Relaxed structures: R-3m KPrS2(10-14) on P63/mmc MoTe2(0001)

3 cells of KPrS2(10-14) on 10 of MoTe2(0001), with [3-2-1-1] along [5-4-10]; the film is strained by +2.0% and −3.6% in the plane and +0.6% along its normal. The learned potential PET-MAD placed the film on the substrate, for up to three pairs of terminations. DFT then relaxed up to 6 Å on each side of the interface, with the rest of the substrate held and the rest of the film rigid, and the same atoms of each slab alone.

The interface (18 K, 40 Mo, 18 Pr, 36 S and 80 Te atoms), relaxed in r2SCAN+rVV10:
192
Lattice="-1.7729 9.2123 0 -10.6375 -6.1415 0 0 0 57.6" pbc="T T F"
Te -8.87 -5.118 6.944
Te -10.642 -2.047 6.944
Te -7.097 -2.047 6.944
Te -3.551 -2.047 6.944
Te -8.87 1.024 6.944
Te -5.324 1.024 6.944
Te -1.778 1.024 6.944
Te -7.097 4.094 6.944
Te -3.551 4.094 6.944
Te -1.778 7.165 6.944
Mo -10.644 -4.094 8.734
Mo -7.099 -4.094 8.734
Mo -8.871 -1.023 8.734
Mo -5.326 -1.023 8.734
Mo -1.78 -1.023 8.734
Mo -10.644 2.048 8.734
Mo -7.099 2.048 8.734
Mo -3.553 2.048 8.734
Mo -5.326 5.119 8.734
Mo -1.78 5.119 8.734
Te -8.87 -5.118 10.528
Te -10.643 -2.047 10.528
Te -7.098 -2.047 10.528
Te -3.552 -2.047 10.528
Te -8.87 1.024 10.528
Te -5.325 1.024 10.528
Te -1.779 1.024 10.528
Te -7.098 4.094 10.528
Te -3.552 4.094 10.528
Te -1.779 7.165 10.528
Te -10.637 -4.094 14.006
Te -7.092 -4.094 14.006
Te -8.865 -1.024 14.006
Te -5.319 -1.024 14.006
Te -1.773 -1.024 14.006
Te -10.637 2.047 14.006
Te -7.092 2.047 14.006
Te -3.546 2.047 14.006
Te -5.319 5.118 14.006
Te -1.773 5.118 14.006
Mo -8.865 -5.118 15.801
Mo -10.637 -2.047 15.801
Mo -7.092 -2.047 15.801
Mo -3.546 -2.047 15.801
Mo -8.865 1.024 15.801
Mo -5.319 1.024 15.801
Mo -1.773 1.024 15.801
Mo -7.092 4.094 15.801
Mo -3.546 4.094 15.801
Mo -1.773 7.165 15.801
Te -10.637 -4.094 17.596
Te -7.092 -4.094 17.596
Te -8.865 -1.024 17.596
Te -5.319 -1.024 17.596
Te -1.773 -1.024 17.596
Te -10.637 2.047 17.596
Te -7.092 2.047 17.596
Te -3.546 2.047 17.596
Te -5.319 5.118 17.596
Te -1.773 5.118 17.596
Te -8.865 -5.118 21.125
Te -10.637 -2.047 21.125
Te -7.092 -2.047 21.125
Te -3.546 -2.047 21.125
Te -8.865 1.024 21.125
Te -5.319 1.024 21.125
Te -1.773 1.024 21.125
Te -7.092 4.094 21.125
Te -3.546 4.094 21.125
Te -1.773 7.165 21.125
Mo -10.637 -4.094 22.921
Mo -7.092 -4.094 22.921
Mo -8.865 -1.024 22.921
Mo -5.319 -1.024 22.921
Mo -1.773 -1.024 22.921
Mo -10.637 2.047 22.921
Mo -7.092 2.047 22.921
Mo -3.546 2.047 22.921
Mo -5.319 5.118 22.921
Mo -1.773 5.118 22.921
Te -8.865 -5.118 24.716
Te -10.637 -2.047 24.716
Te -7.092 -2.047 24.716
Te -3.546 -2.047 24.716
Te -8.865 1.024 24.716
Te -5.319 1.024 24.716
Te -1.773 1.024 24.716
Te -7.092 4.094 24.716
Te -3.546 4.094 24.716
Te -1.773 7.165 24.716
Te -10.633 -4.095 28.211
Te -7.092 -4.092 28.221
Te -8.854 -1.033 28.22
Te -5.313 -1.031 28.223
Te -10.638 2.041 28.208
Te -7.1 2.036 28.219
Te -3.554 2.033 28.203
Te -5.329 5.107 28.209
Te -1.773 5.102 28.201
Te -3.547 8.181 28.199
Mo -10.635 -2.048 30.007
Mo -7.081 -2.049 30.025
Mo -8.877 1.01 30.008
Mo -5.318 1.019 30.011
Mo -1.773 1.019 29.995
Mo -10.64 4.089 30.007
Mo -7.102 4.084 30.008
Mo -3.554 4.078 29.99
Mo -5.303 7.154 30.006
Mo -1.781 7.152 29.988
Te -10.643 -4.1 31.792
Te -8.858 -1.032 31.81
Te -5.284 -1.024 31.805
Te -10.663 2.036 31.79
Te -7.108 2.032 31.801
Te -3.54 2.036 31.796
Te -8.87 5.113 31.81
Te -5.317 5.102 31.793
Te -1.786 5.106 31.784
Te -3.532 8.193 31.79
S -6.658 -1.592 35.15
S -10.767 -0.536 35.088
K -2.91 3.83 35.118
K -7.044 4.85 35.129
S -4.269 6.603 35.105
K -9.397 -3.316 35.153
Pr -4.118 -0.344 35.331
Pr -8.234 0.703 35.312
Pr -1.741 7.875 35.306
S -1.543 1.058 35.374
S -5.646 2.077 35.381
S -9.79 3.124 35.384
S -4.057 -0.215 38.109
S -8.192 0.818 38.093
S -1.69 7.981 38.087
K -10.951 -0.913 38.245
Pr -1.486 1.164 38.217
Pr -5.619 2.188 38.222
Pr -9.756 3.215 38.219
K -6.819 -1.939 38.27
K -4.447 6.246 38.253
S -9.569 -3.648 38.409
S -3.062 3.517 38.406
S -7.198 4.541 38.408
S -1.478 1.162 41.116
S -5.615 2.185 41.116
S -9.752 3.209 41.116
Pr -9.544 -3.637 41.284
K -4.223 -0.566 41.284
K -8.36 0.458 41.284
Pr -3.043 3.528 41.284
Pr -7.18 4.552 41.284
K -1.859 7.623 41.284
S -6.969 -2.294 41.452
S -11.106 -1.271 41.452
S -4.605 5.894 41.452
S -9.503 -3.606 44.169
S -3.002 3.559 44.169
S -7.139 4.582 44.169
Pr -6.931 -2.263 44.336
Pr -11.068 -1.24 44.336
K -1.611 0.808 44.336
K -5.747 1.831 44.336
K -9.884 2.855 44.336
Pr -4.567 5.926 44.336
S -4.357 -0.92 44.504
S -8.493 0.103 44.504
S -1.993 7.268 44.504
S -6.889 -2.194 47.256
S -11.025 -1.17 47.256
S -4.525 5.995 47.256
K -9.632 -3.883 47.418
Pr -4.327 -0.855 47.429
Pr -8.464 0.169 47.429
K -3.131 3.282 47.418
K -7.268 4.305 47.418
Pr -1.963 7.334 47.429
S -1.744 0.545 47.544
S -5.88 1.568 47.544
S -10.017 2.592 47.544
S -4.276 -0.71 50.296
S -8.412 0.314 50.296
Pr -1.69 0.699 50.348
Pr -5.827 1.722 50.348
Pr -9.964 2.746 50.348
S -1.912 7.479 50.296
S -9.804 -4.212 50.609
K -7.044 -2.473 50.553
K -11.181 -1.449 50.553
S -3.303 2.953 50.609
S -7.44 3.977 50.609
K -4.68 5.716 50.553

The strained slab of R-3m KPrS2(10-14) alone (18 K, 18 Pr and 36 S atoms), relaxed in r2SCAN+rVV10:
72
Lattice="-1.7729 9.2123 0 -10.6375 -6.1415 0 0 0 28.8" pbc="T T F"
K -9.391 -3.305 6.649
S -6.617 -1.544 6.643
S -10.754 -0.52 6.644
K -2.891 3.86 6.65
K -7.026 4.884 6.649
S -4.253 6.645 6.644
Pr -4.099 -0.32 6.966
Pr -8.236 0.703 6.966
S -1.52 1.075 6.952
S -5.657 2.099 6.952
S -9.794 3.122 6.952
Pr -1.735 7.868 6.966
S -4.04 -0.172 9.718
S -8.177 0.851 9.718
S -1.676 8.016 9.718
K -6.802 -1.909 9.826
K -10.937 -0.884 9.827
Pr -1.462 1.22 9.806
Pr -5.599 2.243 9.806
Pr -9.736 3.267 9.806
K -4.436 6.281 9.827
S -9.545 -3.603 9.979
S -3.045 3.562 9.979
S -7.181 4.586 9.979
S -1.448 1.237 12.704
S -5.585 2.261 12.704
S -9.722 3.285 12.704
Pr -9.514 -3.561 12.871
K -4.193 -0.49 12.871
K -8.33 0.533 12.871
Pr -3.013 3.604 12.871
Pr -7.15 4.628 12.871
K -1.829 7.699 12.871
S -6.939 -2.218 13.04
S -11.076 -1.195 13.04
S -4.575 5.97 13.04
S -9.473 -3.53 15.756
S -2.972 3.635 15.756
S -7.109 4.658 15.756
Pr -6.901 -2.187 15.924
Pr -11.038 -1.164 15.924
K -1.58 0.884 15.924
K -5.717 1.907 15.924
K -9.854 2.931 15.924
Pr -4.537 6.002 15.924
S -4.326 -0.844 16.092
S -8.463 0.179 16.092
S -1.962 7.344 16.092
S -6.858 -2.118 18.844
S -10.995 -1.094 18.844
S -4.494 6.071 18.844
K -9.602 -3.807 19.006
Pr -4.297 -0.779 19.017
Pr -8.434 0.245 19.017
K -3.101 3.358 19.006
K -7.238 4.381 19.006
Pr -1.933 7.41 19.017
S -1.713 0.62 19.131
S -5.85 1.644 19.131
S -9.987 2.668 19.131
S -4.245 -0.634 21.884
S -8.382 0.39 21.884
Pr -1.66 0.774 21.936
Pr -5.797 1.798 21.936
Pr -9.933 2.822 21.936
S -1.881 7.555 21.884
K -7.014 -2.397 22.141
K -11.15 -1.373 22.141
K -4.65 5.792 22.141
S -9.774 -4.136 22.197
S -3.273 3.029 22.197
S -7.41 4.053 22.197
